Relaxed structures: Fd-3m MgRh2O4(100) on C2/m Ga2O3(100)

1 cell of MgRh2O4(100) on 2 of Ga2O3(100), with [01-1] along [001]; the film is strained by +0.8% and −3.7% in the plane and +1.7% along its normal. The learned potential PET-MAD placed the film on the substrate, for up to three pairs of terminations. DFT then relaxed up to 6 Å on each side of the interface, with the rest of the substrate held and the rest of the film rigid, and the same atoms of each slab alone.

The interface (32 Ga, 11 Mg, 92 O and 22 Rh atoms), relaxed in r2SCAN+rVV10:
157
Lattice="0 5.807 0 -6.0793 0 0 0 0 61.44" pbc="T T F"
O -4.562 1.219 6.735
O -1.522 1.219 6.735
O -4.56 4.522 6.754
O -1.52 4.522 6.754
Ga -3.042 5.777 7.012
Ga -0.002 5.777 7.012
Ga -4.56 2.866 7.613
Ga -1.52 2.866 7.613
O -3.04 2.854 8.675
O 0 2.854 8.675
O -3.04 5.8 8.903
O 0 5.8 8.903
Ga -4.559 5.769 9.917
Ga -1.52 5.769 9.917
Ga -3.042 2.958 10.623
Ga -0.002 2.958 10.623
O -4.561 1.573 10.828
O -1.521 1.573 10.828
O -4.561 4.153 10.758
O -1.522 4.153 10.758
O -3.04 2.749 12.647
O 0 2.749 12.647
O -3.04 0.141 12.735
O 0 0.141 12.735
Ga -4.559 1.353 12.815
Ga -1.52 1.353 12.815
Ga -3.04 4.341 13.623
Ga 0 4.341 13.623
O -4.559 1.485 14.745
O -1.52 1.485 14.745
O -4.559 4.299 14.661
O -1.52 4.299 14.661
Ga -3.04 1.442 15.784
Ga 0 1.442 15.784
Ga -4.559 4.431 16.592
Ga -1.52 4.431 16.592
O -3.04 5.643 16.672
O 0 5.643 16.672
O -3.04 3.035 16.76
O 0 3.035 16.76
O -4.559 4.206 18.588
O -1.52 4.206 18.588
O -4.559 1.599 18.676
O -1.52 1.599 18.676
Ga -3.04 2.811 18.756
Ga 0 2.811 18.756
Ga -4.559 5.799 19.564
Ga -1.52 5.799 19.564
O -3.04 5.756 20.603
O 0 5.756 20.603
O -3.04 2.943 20.687
O 0 2.943 20.687
Ga -4.559 2.9 21.725
Ga -1.52 2.9 21.725
Ga -3.04 0.081 22.533
Ga 0 0.081 22.533
O -4.559 1.293 22.613
O -1.52 1.293 22.613
O -4.559 4.492 22.701
O -1.52 4.492 22.701
O -6.065 5.667 24.525
O -3.044 5.663 24.522
O -6.063 3.073 24.609
O -3.044 3.064 24.595
Ga -4.551 4.278 24.703
Ga -1.518 4.262 24.688
Ga -6.042 1.46 25.47
Ga -3.053 1.457 25.467
O -1.508 1.432 26.447
O -4.547 1.429 26.54
O -1.524 4.385 26.608
O -4.544 4.394 26.655
Ga -0.012 4.304 27.637
Ga -3.014 4.419 27.7
Ga -1.535 1.508 28.324
Ga -4.489 1.521 28.502
O -0.024 2.687 28.506
O -0.06 0.099 28.629
O -2.966 0.238 28.558
O -2.995 2.809 28.627
O -4.686 1.323 30.407
Rh -5.96 5.723 30.647
O -0.989 4.258 30.866
Mg -4.182 2.572 31.729
Rh -1.156 4.106 32.727
O -5.774 5.554 32.68
Rh -1.115 1.145 32.753
O -2.574 2.647 32.833
O -2.501 5.529 32.838
O -5.776 2.664 32.876
Mg -4.156 5.557 33.838
O -1.199 1.332 34.784
O -1.196 4.011 34.819
Rh -5.751 2.668 34.916
Rh -2.713 2.664 34.907
O -4.237 1.306 35.038
O -4.237 4.011 35.046
Mg -1.203 5.569 36.009
O -5.672 2.669 36.967
O -2.81 2.669 36.967
Rh -4.241 1.217 37.08
Rh -4.241 4.122 37.08
O -5.673 5.573 37.194
O -2.809 5.573 37.194
Mg -1.202 2.669 38.139
O -4.241 1.132 39.132
O -4.241 4.207 39.132
Rh -5.761 5.573 39.248
Rh -2.721 5.573 39.248
O -1.202 1.132 39.364
O -1.201 4.207 39.364
Mg -4.241 2.669 40.356
O -5.85 5.573 41.303
O -2.632 5.573 41.303
Rh -1.201 1.218 41.416
Rh -1.201 4.121 41.416
O -5.848 2.669 41.53
O -2.633 2.669 41.529
Mg -4.241 5.573 42.475
O -1.201 1.303 43.467
O -1.201 4.035 43.468
Rh -5.761 2.669 43.584
Rh -2.721 2.67 43.584
O -4.241 1.303 43.7
O -4.241 4.036 43.7
Mg -1.201 5.573 44.692
O -5.672 2.669 45.638
O -2.81 2.669 45.638
Rh -4.241 1.217 45.751
Rh -4.241 4.122 45.751
O -5.673 5.573 45.865
O -2.809 5.573 45.865
Mg -1.202 2.669 46.811
O -4.241 1.132 47.803
O -4.241 4.207 47.803
Rh -5.761 5.573 47.919
Rh -2.721 5.573 47.919
O -1.202 1.132 48.035
O -1.201 4.207 48.035
Mg -4.249 2.669 49.038
O -5.864 5.572 49.962
O -2.638 5.571 49.963
Rh -1.203 1.213 50.079
Rh -1.205 4.119 50.099
O -5.869 2.675 50.172
O -2.605 2.672 50.183
Mg -4.252 5.453 51.104
O -1.226 1.246 52.11
Rh -2.786 2.593 52.238
O -4.263 3.917 52.232
O -1.231 3.962 52.192
O -4.247 1.245 52.264
Rh -5.759 2.602 52.273
Mg -1.317 5.551 53.327
O -5.489 2.236 54.145
Rh -3.941 1.222 54.25
O -2.533 0.167 54.723

The strained slab of Fd-3m MgRh2O4(100) alone (11 Mg, 44 O and 22 Rh atoms), relaxed in r2SCAN+rVV10:
77
Lattice="0 5.807 0 -6.0793 0 0 0 0 38.4" pbc="T T F"
O -4.684 1.369 7.025
Rh -5.839 5.795 7.368
O -0.873 4.312 7.542
Mg -4.145 2.508 8.443
O -5.712 5.587 9.349
Rh -1.105 4.127 9.411
Rh -1.068 1.169 9.458
O -2.518 2.665 9.527
O -2.462 5.556 9.495
O -5.725 2.681 9.585
Mg -4.087 5.561 10.538
O -1.165 1.343 11.484
O -1.162 4.026 11.515
Rh -5.716 2.681 11.619
Rh -2.675 2.678 11.605
O -4.202 1.315 11.734
O -4.202 4.023 11.744
Mg -1.167 5.578 12.713
O -5.637 2.68 13.667
O -2.776 2.68 13.667
Rh -4.206 1.228 13.78
Rh -4.207 4.133 13.78
O -5.638 5.584 13.894
O -2.774 5.584 13.894
Mg -1.167 2.68 14.839
O -4.206 1.143 15.832
O -4.206 4.218 15.832
Rh -5.726 5.584 15.948
Rh -2.687 5.584 15.948
O -1.167 1.143 16.064
O -1.167 4.217 16.064
Mg -4.206 2.68 17.056
O -5.815 5.584 18.003
O -2.598 5.584 18.003
Rh -1.167 1.229 18.116
Rh -1.167 4.131 18.116
O -5.814 2.68 18.23
O -2.599 2.68 18.229
Mg -4.207 5.583 19.175
O -1.167 1.314 20.167
O -1.167 4.046 20.167
Rh -5.726 2.68 20.284
Rh -2.687 2.68 20.284
O -4.206 1.314 20.4
O -4.207 4.046 20.4
Mg -1.167 5.584 21.392
O -5.637 2.68 22.338
O -2.776 2.68 22.338
Rh -4.206 1.228 22.451
Rh -4.207 4.133 22.451
O -5.638 5.584 22.565
O -2.774 5.584 22.565
Mg -1.167 2.68 23.51
O -4.206 1.143 24.503
O -4.206 4.218 24.503
Rh -5.726 5.584 24.619
Rh -2.687 5.584 24.619
O -1.167 1.143 24.735
O -1.167 4.217 24.735
Mg -4.215 2.679 25.738
O -5.83 5.583 26.662
O -2.603 5.582 26.663
Rh -1.168 1.224 26.779
Rh -1.17 4.13 26.799
O -5.835 2.686 26.872
O -2.57 2.683 26.883
Mg -4.217 5.464 27.804
O -1.191 1.257 28.81
Rh -2.751 2.604 28.938
O -4.229 3.927 28.932
O -1.197 3.973 28.892
O -4.213 1.256 28.964
Rh -5.724 2.613 28.973
Mg -1.283 5.561 30.027
O -5.455 2.247 30.845
Rh -3.906 1.232 30.95
O -2.498 0.178 31.423

The interface (32 Ga, 11 Mg, 92 O and 22 Rh atoms), relaxed in r2SCAN+rVV10:
157
Lattice="0 5.807 0 -6.0793 0 0 0 0 61.44" pbc="T T F"
O -4.562 1.219 6.741
O -1.522 1.219 6.741
O -4.56 4.522 6.76
O -1.52 4.522 6.76
Ga -3.042 5.777 7.018
Ga -0.002 5.777 7.018
Ga -4.56 2.866 7.619
Ga -1.52 2.866 7.619
O -3.04 2.854 8.681
O 0 2.854 8.681
O -3.04 5.8 8.909
O 0 5.8 8.909
Ga -4.559 5.769 9.924
Ga -1.52 5.769 9.924
Ga -3.042 2.958 10.63
Ga -0.002 2.958 10.63
O -4.561 1.573 10.834
O -1.521 1.573 10.834
O -4.561 4.153 10.764
O -1.522 4.153 10.764
O -3.04 0.141 12.741
O 0 0.141 12.741
O -3.04 2.749 12.653
O 0 2.749 12.653
Ga -4.559 1.353 12.821
Ga -1.52 1.353 12.821
Ga -3.04 4.341 13.629
Ga 0 4.341 13.629
O -4.559 4.299 14.668
O -1.52 4.299 14.668
O -4.559 1.485 14.751
O -1.52 1.485 14.751
Ga -3.04 1.442 15.79
Ga 0 1.442 15.79
Ga -4.559 4.431 16.598
Ga -1.52 4.431 16.598
O -3.04 5.643 16.678
O 0 5.643 16.678
O -3.04 3.035 16.766
O 0 3.035 16.766
O -4.559 4.206 18.594
O -1.52 4.206 18.594
O -4.559 1.599 18.682
O -1.52 1.599 18.682
Ga -3.04 2.811 18.762
Ga 0 2.811 18.762
Ga -4.559 5.799 19.57
Ga -1.52 5.799 19.57
O -3.04 5.756 20.609
O 0 5.756 20.609
O -3.04 2.943 20.693
O 0 2.943 20.693
Ga -4.559 2.9 21.731
Ga -1.52 2.9 21.731
Ga -3.04 0.081 22.539
Ga 0 0.081 22.539
O -4.559 1.293 22.619
O -1.52 1.293 22.619
O -4.559 4.492 22.707
O -1.52 4.492 22.707
O -6.069 5.668 24.532
O -3.047 5.665 24.528
O -6.067 3.075 24.616
O -3.049 3.066 24.599
Ga -4.554 4.28 24.708
Ga -1.523 4.264 24.693
Ga -6.049 1.462 25.475
Ga -3.06 1.459 25.472
O -4.554 1.433 26.544
O -1.515 1.435 26.451
O -1.532 4.39 26.613
O -4.55 4.398 26.659
Ga -0.018 4.309 27.64
Ga -3.022 4.424 27.706
Ga -1.545 1.516 28.329
Ga -4.498 1.524 28.506
O -0.032 2.694 28.513
O -0.068 0.106 28.628
O -2.974 0.243 28.565
O -3.006 2.814 28.631
O -4.707 1.331 30.414
Rh -5.992 5.742 30.647
O -1.037 4.288 30.863
Mg -4.242 2.61 31.721
Rh -1.175 1.179 32.748
Rh -1.216 4.141 32.722
O -5.835 5.589 32.683
O -2.634 2.682 32.828
O -2.559 5.563 32.832
O -5.836 2.698 32.87
Mg -4.214 5.592 33.834
O -1.26 1.366 34.777
O -1.258 4.045 34.815
Rh -5.812 2.702 34.911
Rh -2.774 2.698 34.901
O -4.298 1.34 35.033
O -4.298 4.045 35.041
Mg -1.265 5.604 36.003
O -5.734 2.704 36.962
O -2.872 2.704 36.962
Rh -4.303 1.252 37.075
Rh -4.303 4.157 37.075
O -5.734 5.608 37.189
O -2.87 5.608 37.189
Mg -1.263 2.704 38.134
O -4.303 1.167 39.127
O -4.303 4.242 39.126
Rh -5.822 5.608 39.243
Rh -2.783 5.608 39.243
O -1.263 1.167 39.359
O -1.263 4.241 39.359
Mg -4.303 2.704 40.351
O -5.911 5.608 41.297
O -2.694 5.608 41.298
Rh -1.263 1.253 41.411
Rh -1.263 4.155 41.411
O -5.91 2.704 41.524
O -2.695 2.704 41.524
Mg -4.303 5.607 42.47
O -1.263 1.338 43.462
O -1.263 4.07 43.462
Rh -5.822 2.704 43.579
Rh -2.783 2.704 43.579
O -4.303 1.338 43.694
O -4.303 4.071 43.694
Mg -1.263 5.608 44.686
O -5.734 2.704 45.633
O -2.872 2.704 45.633
Rh -4.303 1.252 45.746
Rh -4.303 4.157 45.746
O -5.734 5.608 45.86
O -2.87 5.608 45.86
Mg -1.263 2.704 46.805
O -4.303 1.167 47.798
O -4.303 4.242 47.797
Rh -5.822 5.608 47.914
Rh -2.783 5.608 47.914
O -1.263 1.167 48.03
O -1.263 4.241 48.03
Mg -4.318 2.693 49.036
O -2.697 5.618 49.95
O -5.924 5.623 49.964
Rh -1.277 1.272 50.056
Rh -1.265 4.181 50.127
O -2.677 2.749 50.185
O -5.93 2.757 50.211
Mg -4.294 5.394 51.103
O -1.348 1.272 52.042
O -4.303 1.276 52.107
Rh -2.861 2.631 52.238
Rh -5.853 2.538 52.281
O -4.383 3.913 52.337
O -1.272 4.006 52.259
Mg -1.028 5.75 53.443
Rh -3.923 0.903 54.006
O -5.775 1.493 54.038
O -2.493 0.113 54.722

The strained slab of Fd-3m MgRh2O4(100) alone (11 Mg, 44 O and 22 Rh atoms), relaxed in r2SCAN+rVV10:
77
Lattice="0 5.807 0 -6.0793 0 0 0 0 38.4" pbc="T T F"
O -4.762 1.413 7.024
Rh -5.919 0.033 7.368
O -0.951 4.356 7.542
Mg -4.221 2.55 8.443
O -5.789 5.631 9.348
Rh -1.181 4.17 9.411
Rh -1.145 1.213 9.458
O -2.595 2.709 9.527
O -2.539 5.6 9.495
O -5.802 2.725 9.585
Mg -4.164 5.605 10.538
O -1.242 1.387 11.484
O -1.239 4.07 11.515
Rh -5.793 2.725 11.619
Rh -2.752 2.721 11.605
O -4.278 1.358 11.734
O -4.279 4.067 11.744
Mg -1.244 5.622 12.713
O -5.714 2.724 13.668
O -2.852 2.724 13.667
Rh -4.283 1.272 13.78
Rh -4.283 4.176 13.78
O -5.715 5.627 13.894
O -2.851 5.627 13.894
Mg -1.244 2.724 14.84
O -4.283 1.186 15.832
O -4.283 4.261 15.832
Rh -5.803 5.627 15.948
Rh -2.763 5.627 15.949
O -1.244 1.187 16.064
O -1.243 4.261 16.064
Mg -4.283 2.724 17.056
O -5.892 5.627 18.003
O -2.675 5.627 18.003
Rh -1.244 1.272 18.116
Rh -1.243 4.175 18.116
O -5.891 2.724 18.23
O -2.675 2.724 18.23
Mg -4.283 5.627 19.175
O -1.243 1.358 20.167
O -1.244 4.09 20.168
Rh -5.803 2.724 20.284
Rh -2.763 2.724 20.284
O -4.283 1.357 20.4
O -4.283 4.09 20.4
Mg -1.243 5.627 21.392
O -5.714 2.724 22.339
O -2.852 2.724 22.338
Rh -4.283 1.272 22.451
Rh -4.283 4.176 22.451
O -5.715 5.627 22.565
O -2.851 5.627 22.565
Mg -1.244 2.724 23.511
O -4.283 1.186 24.503
O -4.283 4.261 24.503
Rh -5.803 5.627 24.619
Rh -2.763 5.627 24.62
O -1.244 1.187 24.735
O -1.243 4.261 24.735
Mg -4.299 2.712 25.741
O -5.905 5.642 26.669
O -2.677 5.638 26.655
Rh -1.257 1.292 26.761
Rh -1.246 4.2 26.832
O -5.91 2.776 26.916
O -2.657 2.768 26.891
Mg -4.274 5.413 27.809
O -1.329 1.291 28.748
O -4.284 1.295 28.813
Rh -2.841 2.65 28.943
Rh -5.833 2.557 28.986
O -4.364 3.932 29.043
O -1.253 4.026 28.965
Mg -1.008 5.77 30.149
Rh -3.903 0.922 30.712
O -5.756 1.513 30.744
O -2.474 0.132 31.428
